Relaxed structures from a DFT study of the reaction CoCl* → Co* + Cl* on Co/Si-terminated CoSi(100) precovered with 15.4 Si per nm²

They can include metastable forms and reference structures, such as a clean host or a free molecule. Learned potentials proposed many of the starting structures, and made any amorphous part.

A slab (Co48Si66), relaxed in rev-vdW-DF2 with the first 48 atoms held:
114
Lattice="12.4992 0 0 -3.1248 9.3744 0 0 0 25" pbc="T T F"
Co 0 2.219 6
Co 6.25 2.219 6
Co 3.125 5.344 6
Co 9.374 5.344 6
Co 0 8.469 6
Co 6.25 8.469 6
Si 0.983 0 6.055
Si 7.232 0 6.055
Si 4.107 3.125 6.055
Si 10.357 3.125 6.055
Si 0.983 6.25 6.055
Si 7.232 6.25 6.055
Si 4.687 0.58 6.874
Si 10.937 0.58 6.874
Co 2.468 1.562 6.929
Co 8.718 1.562 6.929
Si 1.562 3.704 6.874
Si 7.812 3.704 6.874
Co -0.657 4.687 6.929
Co 5.593 4.687 6.929
Si -1.562 6.829 6.874
Si 4.687 6.829 6.874
Co 2.468 7.812 6.929
Co 8.718 7.812 6.929
Co 4.687 2.468 8.21
Co 10.937 2.468 8.21
Co 1.562 5.593 8.21
Co 7.812 5.593 8.21
Co -1.562 8.718 8.21
Co 4.687 8.718 8.21
Si 0.58 1.562 8.264
Si 6.829 1.562 8.264
Si 3.704 4.687 8.264
Si 9.954 4.687 8.264
Si 0.58 7.812 8.264
Si 6.829 7.812 8.264
Co 5.344 0 9.139
Co 11.594 0 9.139
Si 3.125 0.983 9.084
Si 9.374 0.983 9.084
Co 2.219 3.125 9.139
Co 8.469 3.125 9.139
Si 0 4.107 9.084
Si 6.25 4.107 9.084
Co -0.906 6.25 9.139
Co 5.344 6.25 9.139
Si 3.125 7.232 9.084
Si 9.374 7.232 9.084
Co -0.012 2.206 10.442
Co 6.254 2.214 10.448
Co 3.134 5.328 10.422
Co 9.374 5.322 10.42
Co -0.008 8.474 10.428
Co 6.272 8.472 10.424
Si 0.978 0.012 10.492
Si 7.243 0.016 10.481
Si 4.115 3.122 10.479
Si 10.356 3.111 10.498
Si 0.99 6.258 10.46
Si 7.243 6.257 10.463
Si 4.691 0.589 11.282
Si 10.954 0.578 11.316
Si 1.558 3.707 11.28
Si 7.814 3.684 11.3
Co -0.637 4.691 11.313
Si -1.574 6.837 11.276
Si 4.7 6.824 11.265
Co 2.474 7.818 11.32
Co 2.458 1.593 11.369
Co 8.721 1.572 11.402
Co 5.616 4.69 11.356
Co 8.727 7.81 11.353
Co 7.832 5.542 12.624
Co 1.614 5.563 12.636
Co 4.755 8.662 12.623
Co 10.939 2.448 12.738
Co 4.683 2.458 12.679
Si 9.966 4.64 12.699
Si 3.724 4.659 12.696
Si 0.572 7.783 12.717
Si 6.872 7.777 12.737
Co -1.579 8.721 12.657
Si 6.843 1.532 12.826
Si 0.583 1.568 12.772
Si 0.005 4.1 13.441
Si 3.113 7.194 13.423
Si 3.137 0.889 13.461
Si 9.395 0.858 13.504
Si 6.236 4.018 13.501
Co -0.95 6.215 13.492
Si 9.377 7.123 13.528
Co 2.164 9.33 13.499
Co 5.308 6.208 13.57
Co 2.168 3.149 13.657
Co 8.47 9.292 13.668
Co 8.4 3.13 13.778
Si 2.199 5.346 14.943
Si 8.051 5.361 14.889
Si 4.817 8.23 14.944
Si -1.776 9.23 15.035
Si 4.419 2.742 15.057
Si 10.983 3.06 15.075
Si -0.156 7.488 15.279
Si 5.923 0.963 15.486
Si 4.524 5.072 15.48
Si 8.284 1.559 15.63
Si -1.877 5.782 15.59
Si 2.298 8.042 15.615
Si 10.654 0.739 15.669
Si 2.298 1.89 15.801
Si 0.795 3.657 15.811
Si 6.271 6.59 15.943
Si 8.758 8.094 15.918
Si 9.102 3.816 16.382
